Relaxed crystal structures

Ni3Al6Si (R-3m), no spin, relaxed in r2SCAN:
{"group": "R-3m", "cell": {"a": 11.663, "c": 7.155}, "sites": [["Ni", "18h", 0.113, -0.113, 0.2392], ["Al", "18g", 0.2583, 0, 0.5], ["Al", "18h", -0.1059, 0.1059, 0.11], ["Si", "6c", 0, 0, 0.3315]]}

Ca3Ni4Si8 (I4/mmm), relaxed in PBE:
{"group": "I4/mmm", "cell": {"a": 4.13, "c": 28.464}, "sites": [["Ca", "2a", 0, 0, 0], ["Ca", "4e", 0, 0, 0.3289], ["Ni", "4d", 0, 0.5, 0.25], ["Ni", "4e", 0, 0, 0.1252], ["Si", "4e", 0, 0, 0.4591], ["Si", "8g", 0, 0.5, 0.0888], ["Si", "4e", 0, 0, 0.2098]]}

Ni5Al4Si6 (I4/mmm), relaxed in r2SCAN:
{"group": "I4/mmm", "cell": {"a": 3.874, "c": 27.185}, "sites": [["Ni", "2a", 0, 0, 0], ["Ni", "4e", 0, 0, 0.4066], ["Ni", "4e", 0, 0, 0.2037], ["Si", "8g", 0, 0.5, 0.0488], ["Al", "8g", 0, 0.5, 0.1489], ["Si", "4d", 0, 0.5, 0.25]]}

Sc2Ni3Al4Si6 (I4/mmm), relaxed in PBE:
{"group": "I4/mmm", "cell": {"a": 3.943, "c": 29.414}, "sites": [["Ni", "2a", 0, 0, 0], ["Ni", "4e", 0, 0, 0.4118], ["Si", "8g", 0, 0.5, 0.0448], ["Al", "8g", 0, 0.5, 0.1359], ["Si", "4e", 0, 0, 0.1961], ["Sc", "4e", 0, 0, 0.2884]]}

Ni2Al2Si3 (I4/mmm), relaxed in r2SCAN:
{"group": "I4/mmm", "cell": {"a": 3.868, "c": 26.632}, "sites": [["Ni", "4e", 0, 0, 0.4116], ["Ni", "4e", 0, 0, 0.2021], ["Si", "8g", 0, 0.5, 0.0444], ["Al", "8g", 0, 0.5, 0.1469], ["Si", "4d", 0, 0.5, 0.25]]}

TiNi2Al4Si3 (I4/mmm), relaxed in PBE:
{"group": "I4/mmm", "cell": {"a": 3.959, "c": 18.482}, "sites": [["Ti", "2a", 0, 0, 0], ["Si", "2b", 0, 0, 0.5], ["Al", "8g", 0, 0.5, 0.1056], ["Ni", "4e", 0, 0, 0.18], ["Si", "4d", 0, 0.5, 0.25]]}

Ni5Al6Si4 (I4/mmm), relaxed in r2SCAN:
{"group": "I4/mmm", "cell": {"a": 3.911, "c": 27.515}, "sites": [["Ni", "2a", 0, 0, 0], ["Ni", "4e", 0, 0, 0.3935], ["Ni", "4e", 0, 0, 0.1963], ["Al", "8g", 0, 0.5, 0.0517], ["Si", "8g", 0, 0.5, 0.1509], ["Al", "4d", 0, 0.5, 0.25]]}

Y2Ni3Al4Si6 (I4/mmm), relaxed in PBE:
{"group": "I4/mmm", "cell": {"a": 4.016, "c": 29.893}, "sites": [["Ni", "2a", 0, 0, 0], ["Ni", "4e", 0, 0, 0.4142], ["Si", "8g", 0, 0.5, 0.0434], ["Al", "8g", 0, 0.5, 0.1318], ["Si", "4e", 0, 0, 0.1906], ["Y", "4e", 0, 0, 0.2893]]}

NiAlSi (I4/mmm), no spin, relaxed in r2SCAN:
{"group": "I4/mmm", "cell": {"a": 3.931, "c": 10.68}, "sites": [["Ni", "4e", 0, 0, 0.1307], ["Al", "4c", 0, 0.5, 0], ["Si", "4d", 0, 0.5, 0.25]]}

NiAlSi (I4/mmm), relaxed in r2SCAN:
{"group": "I4/mmm", "cell": {"a": 3.892, "c": 32.767}, "sites": [["Al", "4c", 0, 0.5, 0], ["Ni", "4e", 0, 0, 0.0432], ["Si", "8g", 0, 0.5, 0.083], ["Ni", "4e", 0, 0, 0.3792], ["Al", "8g", 0, 0.5, 0.1663], ["Ni", "4e", 0, 0, 0.2117], ["Si", "4d", 0, 0.5, 0.25]]}

NiAlSi (F-43m), no spin, relaxed in r2SCAN:
{"group": "F-43m", "cell": {"a": 5.479}, "sites": [["Ni", "4a", 0, 0, 0], ["Al", "4c", 0.25, 0.25, 0.25], ["Si", "4d", 0.75, 0.75, 0.75]]}

NiAlSi (P4/nmm), no spin, relaxed in r2SCAN:
{"group": "P4/nmm", "origin": 1, "cell": {"a": 3.895, "c": 5.458}, "sites": [["Al", "2a", 0, 0, 0], ["Si", "2b", 0, 0, 0.5], ["Ni", "2c", 0, 0.5, 0.2714]]}
